Relaxed crystal structures

SrCu2O4 (P4/mnc), relaxed in r2SCAN+U:
{"group": "P4/mnc", "cell": {"a": 6.086, "c": 5.277}, "sites": [["Sr", "2a", 0, 0, 0], ["Cu", "4c", 0, 0.5, 0], ["O", "8g", 0.1453, 0.6453, 0.25]]}

KCuO2 (Pnma), relaxed in r2SCAN+U:
{"group": "Pnma", "cell": {"a": 8.585, "b": 5.392, "c": 6.056}, "sites": [["K", "4c", 0.147, 0.25, 0.0368], ["Cu", "4c", 0.0026, 0.25, 0.5036], ["O", "8d", 0.0676, -0.0048, 0.6779]]}
